Relaxed structures: amorphous Zr50La30Hf20 oxide

A learned potential made each cell by melting and quenching, and DFT then relaxed it at 0 K.

A cell of the glass, with its volume free (Hf7La10O63Zr17), relaxed in r2SCAN+rVV10:
97
Lattice="10.9236 0 0 0 10.9236 0 0 0 10.9236" pbc="T T T"
O 2.931 1.834 0.215
O 0.086 3.858 0.163
O 4.473 10.551 0.306
O 8.2 10.106 0.485
O 4.945 4.071 0.931
O 2.085 5.7 0.876
La 0.749 1.894 1.139
La 5.096 1.778 1.365
O 4.618 6.438 1.478
La 0.806 8.966 1.524
Hf 10.827 5.381 1.559
O 8.989 2.131 1.693
Zr 6.494 5.281 1.697
O 7.085 7.367 1.673
La 5.103 8.859 1.655
O 10.192 7.322 1.833
O 8.751 4.984 1.935
O 10.825 0.001 2.211
Zr 8.717 0.171 2.223
O 2.798 8.25 2.419
O 6.625 0.156 2.558
O 6.856 3.487 2.764
O 10.875 3.671 2.839
Hf 3.064 6.176 2.823
O 2.01 2.195 3.284
O 3.825 10.475 3.324
Zr 8.883 3.356 3.415
O 1.127 5.811 3.421
O 9.11 9.458 3.428
La 8.426 7.246 3.595
O 3.413 4.471 3.83
O 6.241 5.921 3.859
O 4.841 1.772 3.952
O 0.724 8.667 4.084
O 5.915 8.788 4.11
O 9.142 1.153 4.184
Zr 5.729 10.789 4.342
Zr 1.41 3.865 4.361
O 3.717 7.193 4.486
Zr 2.725 9.085 4.495
Hf 2.993 1.195 4.661
O 9.32 5.248 4.668
La 5.614 3.796 4.783
Zr 10.403 10.253 4.854
O 1.474 10.856 4.972
O 7.9 3.091 5.393
Hf 5.583 7.198 5.376
O 10.737 3.275 5.662
La 0.535 6.883 5.68
O 8.328 10.087 5.774
O 4.039 10.528 5.772
O 7.578 7.339 5.923
O 2.34 2.578 5.981
O 6.301 0.668 6.14
Hf 8.313 1.164 6.148
O 1.933 5.132 6.207
O 2.374 8.284 6.381
Zr 9.126 4.455 6.599
O 10.456 8.918 6.568
O 10.235 0.678 6.747
O 4.88 2.982 6.835
O 4.94 5.777 6.84
O 5.149 8.348 7.027
Zr 0.663 2.199 7.335
O 9.953 6.135 7.304
Zr 8.432 8.661 7.257
Zr 3.33 4.195 7.393
Hf 5.181 10.334 7.511
O 7.395 4.348 7.931
O 7.885 1.742 8.045
Zr 3.35 7.68 8.076
O 1.632 0.528 8.187
O 10.154 3.509 8.159
O 7.075 10.012 8.254
Zr 0.555 9.725 8.448
Zr 6.03 2.581 8.476
O 1.937 3.302 8.521
Zr 6.286 5.924 8.649
O 4.696 1.02 8.687
O 7.64 7.351 8.662
O 3.667 9.545 8.728
O 2.853 5.745 8.808
O 1.33 7.907 8.758
O 9.545 9.475 9.033
La 0.568 5.375 9.053
O 4.887 4.192 9.168
Zr 8.246 0.281 9.673
O 4.797 6.977 9.707
Hf 3.085 0.291 9.896
O 9.829 1.307 10.076
O 6.845 1.859 10.372
La 8.804 3.507 10.404
O 1.361 10.196 10.435
O 7.037 5.42 10.587
O 10.015 6.026 10.592
Zr 3.879 5.387 10.698
La 8.512 7.668 10.801

A cell of the glass, with its volume free (Hf6La12O66Zr18), relaxed in r2SCAN+rVV10:
102
Lattice="11.3023 0 0 0 11.3023 0 0 0 11.3023" pbc="T T T"
O 4.133 1.425 0.028
O 9.638 8.234 0.078
O 2.597 3.638 0.261
La 10.602 4.314 0.344
O 5.912 4.138 0.49
O 7.392 1.16 0.645
O 4.059 6.489 0.631
Zr 2.042 1.592 0.704
O 0.78 6.308 0.739
O 9.623 11.127 0.852
O 2.41 10.845 1.018
La 7.692 9.564 1.073
O 5.305 9.788 1.093
Zr 2.42 5.41 1.349
Zr 7.455 3.093 1.468
O 6.655 7.19 1.576
Zr 10.728 7.491 1.823
O 9.509 5.86 1.9
O 0.607 9.157 1.865
O 9.446 2.818 2.1
La 5.096 0.52 2.3
O 0.737 0.986 2.338
O 3.166 1.916 2.47
O 0.996 4.045 2.473
La 4.489 7.966 2.55
O 9.137 8.326 2.94
Hf 1.604 10.518 2.92
O 6.394 2.311 2.977
O 7.752 4.582 3.025
La 9.739 0.743 3.061
O 2.937 6.23 3.06
O 7.696 10.844 3.146
Hf 7.735 6.635 3.21
O 3.384 9.903 3.498
Zr 1.709 2.534 3.71
O 0.104 6.898 3.702
La 10.114 4.568 3.858
O 6.543 8.312 4.1
O 5.993 5.916 4.214
O 0.089 10.139 4.377
O 11.108 2.364 4.516
O 5.381 11.187 4.619
La 6.469 3.66 4.805
O 2.222 0.632 4.854
O 8.917 6.525 4.885
Hf 10.185 8.098 4.94
Zr 7.149 10.125 4.934
O 2.684 3.71 4.951
La 2.088 6.084 5.195
O 3.796 7.997 5.185
Zr 3.94 10.165 5.607
Zr 5.536 7.168 5.698
O 8.907 9.428 5.747
O 8.666 3.472 5.776
Zr 0.676 11.199 6.089
O 10.024 0.672 6.243
O 0.116 4.556 6.31
O 4.202 5.631 6.433
O 0.138 7.38 6.37
Zr 10.351 2.703 6.486
O 5.726 9.203 6.457
O 7.393 0.019 6.639
O 2.143 9.78 6.587
O 5.765 2.57 6.689
La 3.405 2.44 6.753
O 4.241 0.265 7.203
O 1.021 1.705 7.237
O 11.07 9.944 7.459
O 6.126 6.829 7.644
Zr 9.136 10.763 7.705
Zr 6.136 0.943 7.931
O 2.058 6.576 7.921
Zr 11.242 5.725 8
Zr 1.191 8.546 7.959
O 9.26 5.782 8.265
Hf 4.067 6.34 8.301
O 8.317 8.948 8.421
O 10.148 2.839 8.461
Hf 6.227 8.777 8.485
La 7.825 3.921 8.792
O 8.048 1.129 8.861
O 2.918 3.172 8.883
O 4.296 8.221 8.921
O 10.963 7.564 9.076
Zr 0.912 2.479 9.175
O 5.879 10.599 9.215
O 5.815 2.502 9.271
O 0.512 4.528 9.52
O 10.076 11.174 9.506
O 4.949 5.208 9.634
Zr 8.913 7.363 9.634
O 1.875 9.311 9.631
O 1.858 0.854 10.055
O 6.829 7.958 10.282
La 3.8 10.445 10.342
Zr 4.414 3.234 10.436
O 7.957 5.703 10.48
Hf 9.075 1.226 10.695
O 8.623 3.214 10.857
La 0.175 10.081 10.948
O 11.227 2.111 11.053
Zr 6.056 6.181 11.206
